Relaxed crystal structures

AgPbAuO2 (C2/c), relaxed in r2SCAN:
{"group": "I2/a", "cell": {"a": 6.222, "b": 9.091, "c": 6.369, "beta": 85.11}, "sites": [["Pb", "4e", 0.25, 0.1173, 0], ["Au", "4b", 0, 0, 0.5], ["Ag", "4c", 0.25, 0.75, 0.25], ["O", "8f", 0.0675, 0.9416, 0.1925]]}

PbAu2O4 (I41/a), relaxed in r2SCAN:
{"group": "I4_1/a", "origin": 2, "cell": {"a": 6.268, "c": 10.232}, "sites": [["Pb", "4b", 0, 0.25, 0.625], ["Au", "8c", 0, 0, 0], ["O", "16f", 0.2771, 0.1008, 0.0771]]}

BiAuO2 (C2/c), relaxed in r2SCAN:
{"group": "I2/a", "cell": {"a": 5.86, "b": 8.609, "c": 6.474, "beta": 81.57}, "sites": [["Bi", "4e", 0.25, 0.1112, 0], ["Au", "4b", 0, 0, 0.5], ["O", "8f", 0.0371, 0.9521, 0.1894]]}

Ag2PbO2 (C2/c), relaxed in r2SCAN:
{"group": "I2/a", "cell": {"a": 6.091, "b": 8.909, "c": 6.537, "beta": 86.67}, "sites": [["Pb", "4e", 0.25, 0.1188, 0], ["Ag", "4b", 0, 0, 0.5], ["Ag", "4c", 0.25, 0.75, 0.25], ["O", "8f", 0.0705, 0.9445, 0.1918]]}

AgAu3Sc4O8 (R-3m), relaxed in PBEsol:
{"group": "R-3m", "cell": {"a": 6.413, "c": 18.241}, "sites": [["Ag", "3a", 0, 0, 0], ["Au", "9e", 0.5, 0, 0], ["Sc", "3b", 0, 0, 0.5], ["Sc", "9d", 0.5, 0, 0.5], ["O", "6c", 0, 0, 0.1141], ["O", "18h", 0.4989, 0.5011, 0.1109]]}

AgAu3Sc4O8 (R-3m), relaxed in r2SCAN:
{"group": "R-3m", "cell": {"a": 6.445, "c": 18.389}, "sites": [["Ag", "3a", 0, 0, 0], ["Au", "9e", 0.5, 0, 0], ["Sc", "3b", 0, 0, 0.5], ["Sc", "9d", 0.5, 0, 0.5], ["O", "6c", 0, 0, 0.1146], ["O", "18h", 0.4988, 0.5012, 0.111]]}

AgAu3Sc4O8 (P63/mmc), relaxed in r2SCAN:
{"group": "P6_3/mmc", "cell": {"a": 6.446, "c": 12.261}, "sites": [["Ag", "2c", "1/3", "2/3", 0.25], ["Au", "6h", 0.8341, 0.6682, 0.25], ["Sc", "2a", 0, 0, 0], ["Sc", "6g", 0.5, 0, 0], ["O", "4f", "1/3", "2/3", 0.0782], ["O", "12k", 0.8345, 0.669, 0.0835]]}

AgAu3Sc4O8 (P2/m), relaxed in r2SCAN:
{"group": "P2/m", "cell": {"a": 5.582, "b": 6.446, "c": 6.405, "beta": 106.87}, "sites": [["Ag", "1a", 0, 0, 0], ["Au", "1b", 0, 0.5, 0], ["Au", "2j", 0.5, 0.2501, 0], ["Sc", "1g", 0.5, 0, 0.5], ["Sc", "1h", 0.5, 0.5, 0.5], ["Sc", "2k", 0, 0.2467, 0.5], ["O", "2m", 0.1164, 0, 0.3428], ["O", "2n", 0.1115, 0.5, 0.3337], ["O", "4o", 0.6099, 0.2515, 0.333]]}
